Relaxed structures from a DFT study of interstitial H in amorphous InGaZnO4 (cooled at 270 K/ps)

They can include metastable forms and reference structures, such as a clean host or a free molecule. Learned potentials proposed many of the starting structures, and made any amorphous part.

A periodic cell (24 Ga, 1 H, 24 In, 96 O and 24 Zn atoms, charge +1), relaxed in r2SCAN:
169
Lattice="12.8664 0 0 0 12.8664 0 0 0 12.8664" pbc="T T T"
Zn 2.402 5.558 0.039
O 0.599 6.263 0.019
O 3.914 6.766 0.137
O 6.677 6.805 0.519
Zn 9.659 10.726 0.646
O 9.739 6.717 0.686
Ga 3.3 8.703 0.821
O 11.675 4.279 0.939
Zn 10.816 0.616 1.05
O 5.199 1.113 0.99
O 3.88 10.598 1.023
In 3.558 2.544 1.129
Zn 8.973 3.062 1.07
Zn 8.086 8.059 1.15
O 5.212 3.975 1.31
O 8.148 11.738 1.264
Ga 0.298 3.217 1.358
O 2.097 4.079 1.368
O 12.612 1.39 1.463
In 0.194 10.086 1.451
O 7.88 1.621 1.71
O 1.631 8.589 1.722
Zn 4.154 12.492 1.69
O 2.478 0.813 1.75
Ga 10.56 5.544 1.859
Zn 5.106 6.18 1.913
O 11.019 9.954 2.102
Zn 6.192 2.367 2.207
O 4.268 8.155 2.331
O 9.071 4.524 2.381
Zn 8.288 12.799 2.799
O 10.316 0.279 2.881
O 8.281 8.512 3.015
In 4.619 10.067 3.05
O 0.418 11.587 3.05
In 0.914 0.868 3.228
Ga 2.237 4.492 3.212
O 3.705 5.649 3.234
O 11.123 6.698 3.191
Zn 11.345 11.573 3.313
O 0.685 3.207 3.367
O 1.149 5.956 3.355
O 5.208 12.007 3.389
O 6.441 6.338 3.548
Ga 7.64 4.826 3.562
In 2.344 7.756 3.583
In 10.272 8.668 3.579
O 3.528 2.965 3.685
O 6.6 3.314 3.789
H 4.373 3.45 3.752
Ga 12.572 6.505 4.332
Ga 7.017 8.006 4.252
O 2.936 9.897 4.363
O 8.165 0.424 4.638
Zn 1.576 11.167 4.635
In 10.196 1.27 4.748
O 0.496 8.129 4.743
O 5.728 9.261 4.656
O 12.327 1.213 4.8
Zn 4.587 6.128 4.834
O 10.487 10.653 4.752
O 2.187 0.32 4.875
O 10.619 3.272 4.988
Ga 12.544 3.259 5.038
Zn 3.631 1.597 5.212
Zn 7.18 2.113 5.152
O 8.345 5.089 5.203
In 5.957 11.968 5.343
O 3.298 7.422 5.527
O 12.455 5.131 5.585
O 10.615 8.166 5.588
O 5.559 1.122 5.74
O 7.632 7.65 5.984
Zn 9.193 11.688 6.002
O 5.558 5.069 6.077
In 4.077 9.309 6.188
Ga 11.409 9.881 6.197
O 7.491 10.933 6.196
O 0.249 11.38 6.166
O 1.031 2.72 6.293
Ga 9.508 4.093 6.333
In 0.718 0.609 6.453
Zn 1.392 7.921 6.481
Ga 7.172 5.902 6.574
O 8.23 2.755 6.708
O 9.968 0.535 6.754
O 4.49 11.35 6.814
Ga 9.613 7.364 6.877
O 3.711 2.529 6.961
Ga 4.555 4.204 7.322
O 12.643 9.154 7.321
Ga 12.323 5.34 7.442
O 8.849 5.69 7.43
O 10.392 10.835 7.43
In 7.354 9.406 7.532
O 2.403 9.396 7.563
O 10.869 3.979 7.665
In 5.518 1.502 7.838
Ga 1.943 3.218 7.834
O 0.78 6.672 7.802
O 5.412 8.815 7.767
Ga 0.967 10.615 7.777
Ga 8.801 1.464 7.901
O 2.96 4.791 7.906
O 11.07 6.676 8.024
O 1.942 12.328 8.069
O 9.028 8.431 8.224
Zn 11.094 12.537 8.161
O 12.435 1.147 8.267
O 7.314 0.514 8.354
O 6.349 6.218 8.372
Ga 3.732 11.73 8.487
O 5.68 3.467 8.596
O 0.372 4.133 8.605
Ga 11.725 2.856 8.877
Ga 5.307 7.583 9.085
In 12.253 8.086 9.067
O 4.72 0.25 9.227
Zn 9.72 10.21 9.195
In 1.988 5.922 9.329
O 9.795 1.856 9.402
O 2.176 2.208 9.424
Zn 1.174 0.534 9.534
Ga 6.624 4.779 9.482
In 9.624 5.898 9.455
O 3.591 7.239 9.53
O 7.74 10.326 9.507
O 0.676 10.262 9.615
Zn 6.963 12.066 9.736
O 8.332 4.293 9.756
In 2.53 9.03 9.786
O 10.653 11.931 9.948
O 3.656 10.708 10.015
O 0.97 7.574 10.331
O 10.971 9.194 10.298
O 11.66 3.047 10.723
O 11.277 6.198 10.789
O 5.902 8.163 10.759
Zn 8.617 2.764 10.912
O 8.644 7.084 10.901
Zn 7.72 8.921 10.917
O 0.049 0.198 11.017
In 10.927 0.878 11.011
O 5.7 5.257 11.032
Ga 2.285 2.993 11.069
O 1.868 4.787 11.074
In 12.218 10.903 11.196
In 4.833 0.756 11.307
O 6.753 1.948 11.375
O 6.352 12.172 11.536
In 12.455 4.74 11.701
O 2.962 0.08 11.798
O 3.963 2.742 11.845
In 10.473 7.91 11.928
Ga 5.453 6.872 11.965
O 2.484 8.945 12.022
Zn 2.926 11.017 11.977
Ga 0.868 7.913 12.184
In 5.992 3.641 12.304
O 1.081 2.587 12.439
Zn 8.272 5.889 12.407
O 9.572 1.523 12.494
O 8.108 4.023 12.506
O 12.284 8.977 12.567
O 8.824 9.207 12.601
In 1.142 0.458 12.836
O 0.988 11.227 12.777
O 11.022 11.91 12.763
In 7.521 0.406 12.852

A periodic cell (24 Ga, 1 H, 24 In, 96 O and 24 Zn atoms, charge +1), relaxed in HSE06:
169
Lattice="12.8664 0 0 0 12.8664 0 0 0 12.8664" pbc="T T T"
Zn 2.403 5.554 0.027
O 3.918 6.767 0.147
O 6.681 6.804 0.519
O 9.751 6.709 0.673
Zn 9.663 10.708 0.651
Ga 3.268 8.69 0.839
O 11.705 4.289 0.924
Zn 10.845 0.586 1.037
O 5.192 1.103 1.004
O 3.9 10.557 1.045
In 3.56 2.521 1.108
Zn 8.964 3.069 1.071
Zn 8.1 8.044 1.159
Ga 0.315 3.209 1.339
O 5.213 3.941 1.29
O 8.173 11.752 1.255
O 12.634 1.39 1.45
O 2.108 4.065 1.354
In 0.173 10.108 1.428
O 7.879 1.62 1.685
O 1.603 8.628 1.741
Zn 4.156 12.477 1.698
O 2.475 0.809 1.751
Ga 10.572 5.542 1.846
Zn 5.103 6.165 1.931
O 11.032 9.933 2.126
Zn 6.193 2.368 2.206
O 9.093 4.526 2.384
O 4.197 8.123 2.371
Zn 8.333 12.825 2.784
O 10.355 0.285 2.883
O 8.302 8.499 3.026
O 0.42 11.597 3.043
In 4.601 10.033 3.067
In 0.918 0.87 3.218
Ga 2.25 4.48 3.193
O 11.144 6.689 3.181
O 3.768 5.539 3.253
Zn 11.351 11.558 3.33
O 0.687 3.222 3.358
O 1.208 5.975 3.367
O 5.184 11.965 3.413
O 6.472 6.331 3.537
Ga 7.663 4.82 3.575
In 2.305 7.814 3.603
In 10.286 8.651 3.585
O 3.533 2.925 3.664
H 4.34 3.462 3.724
O 6.653 3.295 3.787
Ga 12.595 6.481 4.309
Ga 7.029 7.992 4.253
O 2.928 9.905 4.388
O 8.221 0.433 4.63
Zn 1.573 11.194 4.637
O 5.715 9.222 4.651
O 12.345 1.226 4.793
In 10.224 1.273 4.75
Zn 4.557 6.136 4.844
O 0.469 8.114 4.75
O 10.475 10.652 4.761
O 2.184 0.335 4.871
O 10.633 3.263 5.003
Ga 12.558 3.258 5.033
Zn 3.637 1.614 5.21
Zn 7.192 2.084 5.158
O 8.36 5.099 5.215
In 5.894 11.946 5.364
O 3.276 7.435 5.521
O 12.468 5.128 5.576
O 10.58 8.172 5.594
O 5.567 1.099 5.765
O 7.628 7.645 5.987
Zn 9.156 11.711 5.98
O 5.551 5.093 6.088
In 4.065 9.293 6.204
Ga 11.348 9.872 6.218
O 7.449 10.954 6.208
O 0.254 11.411 6.182
O 1.04 2.717 6.296
Ga 9.508 4.089 6.334
In 0.725 0.618 6.445
Zn 1.369 7.932 6.485
Ga 7.168 5.904 6.58
O 8.233 2.762 6.712
O 9.96 0.549 6.755
O 4.463 11.328 6.83
Ga 9.586 7.362 6.88
O 3.728 2.543 6.959
Ga 4.562 4.212 7.33
O 12.614 9.179 7.322
Ga 12.315 5.352 7.43
O 8.836 5.694 7.444
O 10.348 10.852 7.428
In 7.347 9.42 7.53
O 2.38 9.395 7.561
O 10.868 3.996 7.663
Ga 1.95 3.229 7.829
O 0.765 6.678 7.802
O 5.419 8.808 7.761
Ga 0.958 10.627 7.773
In 5.517 1.509 7.851
Ga 8.801 1.477 7.904
O 2.969 4.792 7.924
O 11.058 6.683 8.027
O 1.938 12.335 8.078
O 9.012 8.448 8.207
Zn 11.075 12.548 8.155
O 12.429 1.16 8.255
O 7.312 0.544 8.377
O 6.328 6.215 8.38
Ga 3.716 11.74 8.5
O 5.691 3.471 8.592
O 0.374 4.143 8.577
Ga 11.743 2.876 8.86
Ga 5.293 7.586 9.087
In 12.238 8.096 9.052
O 4.71 0.258 9.229
Zn 9.717 10.218 9.198
In 1.982 5.936 9.318
O 9.794 1.87 9.404
O 2.163 2.219 9.417
Zn 1.144 0.557 9.517
Ga 6.62 4.786 9.488
In 9.621 5.902 9.456
O 3.568 7.263 9.509
O 7.738 10.324 9.508
O 0.664 10.276 9.61
Zn 6.983 12.069 9.738
O 8.327 4.314 9.775
In 2.506 9.04 9.781
O 3.639 10.701 10.012
O 10.667 11.953 9.955
O 0.952 7.588 10.31
O 10.97 9.194 10.29
O 11.691 3.058 10.705
O 11.26 6.194 10.794
O 5.892 8.145 10.761
Zn 8.609 2.766 10.908
O 8.649 7.086 10.894
Zn 7.706 8.915 10.921
O 0.052 0.211 11.027
In 10.946 0.909 10.988
O 5.705 5.25 11.046
Ga 2.291 3.001 11.059
O 1.86 4.79 11.053
In 12.214 10.917 11.19
In 4.846 0.749 11.312
O 6.755 1.945 11.389
O 6.37 12.189 11.536
In 12.449 4.757 11.694
O 3.967 2.729 11.831
O 3.009 0.057 11.855
In 10.465 7.913 11.915
Ga 5.454 6.865 11.978
O 2.471 8.925 12.027
Zn 2.938 10.997 11.988
Ga 0.848 7.921 12.16
In 5.996 3.631 12.301
O 1.112 2.571 12.434
Zn 8.274 5.887 12.402
O 9.599 1.496 12.483
O 8.106 4.02 12.505
O 12.27 8.977 12.555
O 8.825 9.192 12.603
In 7.54 0.402 12.848
In 1.167 0.451 12.83
O 0.994 11.227 12.764
O 11.057 11.86 12.788
O 0.609 6.27 12.856

A periodic cell (24 Ga, 24 In, 96 O and 24 Zn atoms), relaxed in r2SCAN:
168
Lattice="12.8664 0 0 0 12.8664 0 0 0 12.8664" pbc="T T T"
In 7.408 0.391 0.027
O 0.595 6.242 0.017
Zn 2.399 5.54 0.063
O 3.908 6.758 0.111
O 6.689 6.782 0.491
Zn 9.646 10.709 0.636
O 9.73 6.7 0.671
Ga 3.312 8.704 0.789
O 11.643 4.268 0.918
Zn 10.804 0.598 1.046
O 5.207 1.107 1.03
O 3.855 10.63 0.961
Zn 8.981 3.03 1.058
Zn 8.102 8.028 1.139
In 3.58 2.554 1.343
O 5.249 4.007 1.346
O 8.129 11.723 1.258
Ga 0.257 3.227 1.389
O 2.051 4.063 1.354
In 0.215 10.081 1.441
O 12.608 1.376 1.461
O 2.452 0.741 1.647
O 7.853 1.61 1.715
O 1.661 8.578 1.725
Zn 4.152 12.481 1.706
Ga 10.567 5.538 1.841
Zn 5.151 6.148 1.89
O 11.039 9.938 2.106
Zn 6.195 2.408 2.268
O 4.338 8.182 2.257
O 9.105 4.502 2.372
Zn 8.296 12.8 2.793
O 10.316 0.26 2.889
O 8.304 8.489 3.007
In 4.63 10.054 3.035
O 0.445 11.59 3.034
In 0.961 0.905 3.232
Ga 2.29 4.425 3.229
O 3.679 5.735 3.168
O 11.143 6.688 3.174
O 0.551 3.194 3.348
Zn 11.38 11.569 3.306
O 1.168 5.868 3.41
O 5.219 11.984 3.375
O 3.324 2.865 3.518
O 6.485 6.314 3.539
Ga 7.711 4.82 3.582
In 2.374 7.684 3.556
In 10.295 8.657 3.581
O 6.734 3.297 3.82
Ga 7.037 7.988 4.247
Ga 12.582 6.468 4.327
O 2.951 9.88 4.351
O 8.165 0.39 4.647
O 5.734 9.226 4.636
Zn 1.615 11.19 4.617
O 0.516 8.091 4.716
O 10.512 10.652 4.749
In 10.211 1.218 4.777
O 12.336 1.176 4.824
Zn 4.614 6.055 4.772
O 2.212 0.322 4.876
Ga 12.518 3.235 5.04
Zn 3.649 1.746 5.063
O 10.6 3.218 5.066
Zn 7.213 2.097 5.188
O 8.405 5.104 5.23
In 5.977 11.991 5.332
O 3.329 7.388 5.508
O 12.392 5.117 5.596
O 10.613 8.16 5.598
O 5.542 1.137 5.69
O 5.59 5.058 6.05
O 7.637 7.643 5.989
Zn 9.2 11.664 6.015
O 7.5 10.892 6.132
In 4.097 9.281 6.158
Ga 11.419 9.876 6.192
O 0.288 11.384 6.165
O 1.019 2.733 6.3
Ga 9.508 4.07 6.39
Zn 1.423 7.915 6.449
In 0.762 0.609 6.473
Ga 7.189 5.897 6.574
O 9.925 0.522 6.79
O 8.208 2.754 6.768
O 4.533 11.322 6.807
O 3.706 2.553 6.906
Ga 9.609 7.37 6.905
Ga 4.58 4.218 7.302
O 12.672 9.148 7.292
Ga 12.327 5.372 7.438
O 10.426 10.841 7.43
O 8.848 5.697 7.471
In 7.34 9.428 7.528
O 2.429 9.396 7.556
In 5.456 1.481 7.789
Ga 1.995 3.218 7.812
O 10.855 4.002 7.758
O 0.797 6.683 7.781
O 5.412 8.803 7.762
Ga 0.988 10.614 7.765
Ga 8.721 1.407 7.933
O 2.988 4.808 7.889
O 11.076 6.691 8.045
O 1.971 12.315 8.094
O 12.433 1.15 8.242
O 9.027 8.488 8.206
Zn 11.11 12.55 8.171
O 7.218 0.417 8.266
O 6.309 6.177 8.355
Ga 3.758 11.687 8.467
O 5.663 3.435 8.586
O 0.423 4.167 8.579
Ga 11.888 2.863 8.826
Ga 5.307 7.565 9.072
In 12.268 8.117 9.05
O 4.663 0.263 9.211
Zn 9.717 10.225 9.196
In 1.996 5.918 9.316
O 2.179 2.243 9.434
O 9.553 1.713 9.52
Ga 6.604 4.752 9.48
In 9.698 5.759 9.472
O 3.594 7.238 9.534
O 7.724 10.335 9.52
O 0.675 10.25 9.603
Zn 1.436 0.435 9.719
Zn 6.897 12.058 9.75
O 8.3 4.26 9.768
In 2.533 9.023 9.787
O 10.656 11.909 9.949
O 3.68 10.691 10.017
O 0.967 7.564 10.314
O 10.971 9.18 10.295
O 11.583 3.04 10.629
O 5.929 8.126 10.74
O 11.304 6.13 10.815
Zn 8.526 2.712 10.921
O 8.685 7.034 10.866
Zn 7.754 8.87 10.883
O 0.01 0.208 10.994
In 10.892 0.9 10.979
O 5.666 5.223 11.024
Ga 2.27 3.002 11.108
O 1.903 4.803 11.066
In 12.205 10.909 11.194
In 4.741 0.773 11.292
O 6.67 1.929 11.39
O 2.766 0.124 11.502
O 6.244 12.176 11.543
In 12.482 4.654 11.71
In 10.488 7.873 11.909
O 3.898 2.705 11.96
Ga 5.448 6.849 11.95
O 2.465 8.936 12.009
Zn 2.894 11.045 11.966
Ga 0.863 7.882 12.169
In 5.941 3.625 12.329
O 0.917 2.668 12.369
Zn 8.276 5.85 12.374
O 9.588 1.507 12.54
O 8.071 3.988 12.508
O 12.29 8.959 12.564
O 8.832 9.179 12.584
In 1.074 0.489 12.819
O 0.991 11.234 12.757
O 11.033 11.869 12.788

A periodic cell (24 Ga, 1 H, 24 In, 96 O and 24 Zn atoms, charge -1), relaxed in r2SCAN:
169
Lattice="12.8664 0 0 0 12.8664 0 0 0 12.8664" pbc="T T T"
In 7.409 0.458 0.033
O 7.95 4.084 0.056
O 3.839 6.933 0.136
Zn 2.371 5.62 0.177
O 6.667 6.953 0.542
Zn 9.667 10.798 0.641
O 9.766 6.782 0.684
O 5.047 0.899 0.821
Ga 3.324 8.814 0.824
O 11.792 4.431 0.86
Zn 3.601 12.44 0.9
Zn 10.674 0.769 1.012
O 3.952 10.611 1.118
Zn 8.105 8.166 1.207
O 8.099 11.733 1.228
O 12.486 1.471 1.412
In 3.686 2.639 1.427
Ga 0.308 3.316 1.412
O 5.153 4.23 1.428
In 0.267 10.076 1.471
O 2.129 4.178 1.575
O 2.338 0.968 1.658
Ga 10.72 5.638 1.791
O 7.504 1.506 1.917
Zn 8.1 3.293 1.856
O 1.758 8.68 1.867
Zn 5.244 6.376 1.983
O 11.05 10.029 2.042
O 4.447 8.297 2.328
O 9.329 4.656 2.481
Zn 5.736 1.024 2.701
O 10.258 0.26 2.838
Zn 8.263 12.67 2.833
In 4.756 10.321 3.04
O 0.483 11.624 3.018
O 11.279 6.854 3.088
O 8.3 8.675 3.061
In 0.859 0.934 3.197
O 0.482 3.193 3.322
O 3.95 5.713 3.346
Zn 11.415 11.638 3.263
Ga 2.314 4.739 3.447
O 4.507 2.386 3.46
O 1.301 6.27 3.492
O 6.797 6.4 3.473
O 5.659 12.124 3.535
In 10.328 8.749 3.57
In 2.779 7.794 3.657
O 7.191 3.676 3.835
Zn 5.281 4.306 3.806
Ga 8.219 5.252 3.809
Ga 6.986 8.074 4.262
O 3.086 10.066 4.339
Ga 12.608 6.659 4.372
Zn 1.628 11.225 4.616
O 8.137 0.384 4.651
H 2.623 3.82 4.664
O 5.757 9.364 4.669
O 10.737 10.638 4.736
O 2.215 0.399 4.814
O 12.309 1.088 4.793
In 10.186 1.165 4.764
Zn 7.224 2.169 5.034
O 10.588 3.158 4.953
Ga 12.482 3.261 4.994
O 0.052 8.38 5.021
Zn 3.745 1.613 5.106
O 9.327 5.601 5.22
O 12.474 5.148 5.489
In 6.261 12.037 5.537
O 10.302 8.287 5.617
O 3.072 7.661 5.703
O 5.698 1.188 5.805
O 5.593 4.857 5.951
O 7.445 7.514 6.014
Zn 9.43 11.399 6.014
Ga 11.644 9.603 6.123
In 4.114 9.414 6.207
O 0.379 11.34 6.207
O 0.915 2.726 6.322
Ga 9.54 4.057 6.333
O 7.683 10.777 6.264
In 0.764 0.606 6.415
O 8.308 2.674 6.606
Ga 9.439 7.027 6.611
Zn 1.37 8.011 6.56
O 9.973 0.344 6.716
Ga 6.83 5.921 6.787
O 3.657 2.476 6.92
O 4.649 11.427 6.865
Ga 4.484 4.16 7.214
Ga 12.31 5.226 7.358
O 10.589 10.643 7.422
O 8.469 5.36 7.486
O 10.92 3.869 7.55
In 7.435 9.242 7.568
O 12.741 9.165 7.589
O 2.485 9.59 7.663
Ga 8.827 1.358 7.807
Ga 1.893 3.199 7.845
O 10.922 6.47 7.817
O 0.691 6.616 7.776
O 5.441 8.822 7.797
In 5.526 1.523 7.863
O 2.934 4.76 7.903
Ga 0.992 10.706 7.901
O 1.994 12.436 8.073
Zn 11.173 12.444 8.105
O 12.451 1.1 8.23
O 8.942 7.994 8.216
O 7.319 0.449 8.308
O 6.132 6.162 8.506
Ga 3.756 11.781 8.473
O 5.631 3.483 8.575
O 0.335 4.108 8.64
Ga 11.627 2.789 8.876
In 12.079 7.806 9.031
Zn 9.789 10.165 9.137
O 9.896 1.786 9.222
Ga 5.252 7.648 9.153
O 4.645 0.353 9.259
In 1.955 5.927 9.291
In 9.4 6.035 9.374
Zn 1.121 0.616 9.511
O 2.173 2.269 9.503
O 7.84 10.245 9.487
Ga 6.542 4.699 9.601
O 3.551 7.243 9.561
In 2.555 9.044 9.749
Zn 7.069 12.016 9.722
O 0.878 10.603 9.832
O 10.634 11.882 9.893
O 3.717 10.735 9.988
O 8.269 4.359 10.075
O 0.949 7.673 10.232
O 10.996 9.15 10.251
O 11.267 6.271 10.631
O 11.506 3.098 10.717
O 5.874 8.215 10.804
O 12.818 0.321 10.986
In 10.763 0.844 10.959
O 8.598 7.097 11.002
Zn 7.708 8.931 10.984
Ga 2.298 3.098 11.14
O 1.9 4.892 11.09
O 5.633 5.281 11.133
In 12.136 10.939 11.216
In 4.812 0.827 11.318
Zn 8.595 2.954 11.358
O 6.66 2.074 11.468
Zn 2.406 11.122 11.476
O 6.38 12.242 11.451
In 12.453 4.75 11.635
O 2.906 0.084 11.884
In 10.469 7.933 11.919
O 3.897 2.771 12.006
Ga 5.408 6.923 12.017
O 2.409 9.077 12.027
Ga 0.862 7.976 12.076
O 9.377 1.468 12.413
O 0.974 2.802 12.441
In 5.88 3.701 12.483
Zn 8.239 5.905 12.521
O 12.287 9.035 12.55
O 8.847 9.26 12.608
O 10.921 12.042 12.68
In 0.956 0.643 12.796
O 0.587 6.358 12.822
O 0.875 11.366 12.805

A periodic cell (24 Ga, 1 H, 24 In, 96 O and 24 Zn atoms, charge -1), relaxed in HSE06:
169
Lattice="12.8664 0 0 0 12.8664 0 0 0 12.8664" pbc="T T T"
In 7.424 0.462 0.025
O 7.925 4.087 0.061
O 3.837 6.941 0.135
Zn 2.367 5.619 0.172
O 6.663 6.958 0.541
Zn 9.673 10.789 0.639
O 9.772 6.773 0.673
O 5.02 0.904 0.822
Ga 3.307 8.825 0.831
O 11.805 4.441 0.856
Zn 3.588 12.434 0.9
Zn 10.685 0.742 1.007
O 3.956 10.607 1.14
Zn 8.116 8.157 1.21
O 8.122 11.755 1.214
O 12.489 1.464 1.392
In 3.674 2.626 1.426
Ga 0.306 3.307 1.405
O 5.133 4.205 1.419
In 0.258 10.089 1.461
O 2.127 4.174 1.578
O 2.324 0.97 1.658
Ga 10.717 5.634 1.789
O 7.491 1.503 1.899
Zn 8.077 3.3 1.859
O 1.744 8.707 1.874
Zn 5.244 6.394 1.995
O 11.062 10.017 2.055
O 4.416 8.296 2.337
O 9.33 4.655 2.484
Zn 5.725 1.004 2.687
O 10.275 0.258 2.847
Zn 8.282 12.698 2.822
O 0.483 11.629 3.01
O 11.281 6.847 3.088
O 8.317 8.663 3.068
In 4.749 10.314 3.054
In 0.845 0.935 3.191
O 0.454 3.162 3.31
Zn 11.419 11.623 3.284
Ga 2.336 4.76 3.43
O 3.97 5.704 3.352
O 4.503 2.372 3.458
O 1.316 6.285 3.493
O 6.815 6.403 3.467
O 5.662 12.109 3.547
In 10.337 8.739 3.575
In 2.765 7.82 3.66
O 7.194 3.669 3.835
Zn 5.281 4.28 3.792
Ga 8.22 5.243 3.812
Ga 6.998 8.068 4.265
Ga 12.614 6.654 4.366
O 3.091 10.075 4.351
O 8.15 0.402 4.646
H 2.588 3.809 4.636
Zn 1.632 11.244 4.611
O 5.755 9.345 4.659
O 10.73 10.615 4.745
O 2.205 0.409 4.807
O 12.308 1.066 4.793
In 10.197 1.164 4.768
O 10.604 3.145 4.973
Ga 12.494 3.262 4.992
O 0.041 8.362 5.037
Zn 3.739 1.621 5.112
Zn 7.233 2.167 5.058
O 9.31 5.585 5.232
O 12.482 5.149 5.488
In 6.246 12.039 5.541
O 10.297 8.268 5.614
O 3.07 7.677 5.689
O 5.706 1.179 5.834
O 5.606 4.858 5.972
O 7.447 7.51 6.014
Zn 9.418 11.395 6.015
Ga 11.62 9.582 6.137
In 4.118 9.407 6.211
O 0.39 11.352 6.218
O 0.924 2.716 6.313
Ga 9.552 4.057 6.34
O 7.662 10.793 6.282
In 0.763 0.604 6.406
O 8.321 2.685 6.62
Ga 9.431 7.024 6.621
Zn 1.368 8.014 6.563
O 9.958 0.342 6.712
Ga 6.835 5.926 6.799
O 3.668 2.487 6.923
O 4.648 11.411 6.871
Ga 4.493 4.164 7.225
Ga 12.31 5.239 7.355
O 10.573 10.64 7.42
O 8.475 5.374 7.499
O 10.923 3.888 7.559
In 7.435 9.249 7.569
O 12.727 9.176 7.597
O 2.475 9.57 7.659
Ga 8.834 1.366 7.812
Ga 1.899 3.204 7.834
O 10.924 6.483 7.831
O 0.691 6.62 7.786
O 5.452 8.807 7.79
In 5.53 1.53 7.881
O 2.942 4.761 7.91
Ga 0.999 10.704 7.896
O 2 12.429 8.074
Zn 11.161 12.453 8.097
O 12.459 1.101 8.214
O 8.926 7.997 8.211
O 7.325 0.485 8.344
O 6.125 6.158 8.512
Ga 3.757 11.788 8.473
O 5.638 3.484 8.581
O 0.342 4.108 8.611
Ga 11.647 2.797 8.866
In 12.085 7.812 9.034
Zn 9.798 10.174 9.146
O 9.93 1.78 9.209
Ga 5.248 7.645 9.152
O 4.647 0.356 9.264
In 1.96 5.93 9.286
In 9.404 6.042 9.376
Zn 1.115 0.626 9.497
O 2.164 2.278 9.494
O 3.544 7.253 9.548
O 7.843 10.247 9.486
Ga 6.544 4.703 9.608
In 2.547 9.043 9.742
Zn 7.071 12.016 9.729
O 0.876 10.604 9.833
O 10.654 11.888 9.893
O 3.708 10.723 9.971
O 8.269 4.371 10.082
O 0.951 7.68 10.225
O 10.999 9.143 10.252
O 11.266 6.275 10.637
O 11.542 3.109 10.704
O 5.873 8.201 10.801
In 10.778 0.851 10.947
O 12.822 0.331 10.988
O 8.607 7.097 10.997
Zn 7.706 8.924 10.981
Ga 2.291 3.098 11.132
O 1.881 4.887 11.071
O 5.639 5.279 11.143
In 12.139 10.945 11.212
In 4.809 0.827 11.329
Zn 8.571 2.959 11.374
O 6.649 2.076 11.489
Zn 2.392 11.119 11.458
O 6.381 12.264 11.457
In 12.449 4.763 11.635
O 2.911 0.071 11.886
In 10.467 7.931 11.913
O 3.891 2.766 11.991
Ga 5.404 6.923 12.022
O 2.403 9.078 12.029
Ga 0.855 7.985 12.065
O 9.387 1.458 12.386
O 0.991 2.795 12.448
In 5.861 3.698 12.482
Zn 8.233 5.907 12.52
O 12.281 9.038 12.543
O 8.854 9.248 12.608
O 10.924 12.029 12.668
In 0.963 0.644 12.79
O 0.594 6.365 12.8
O 0.865 11.372 12.802
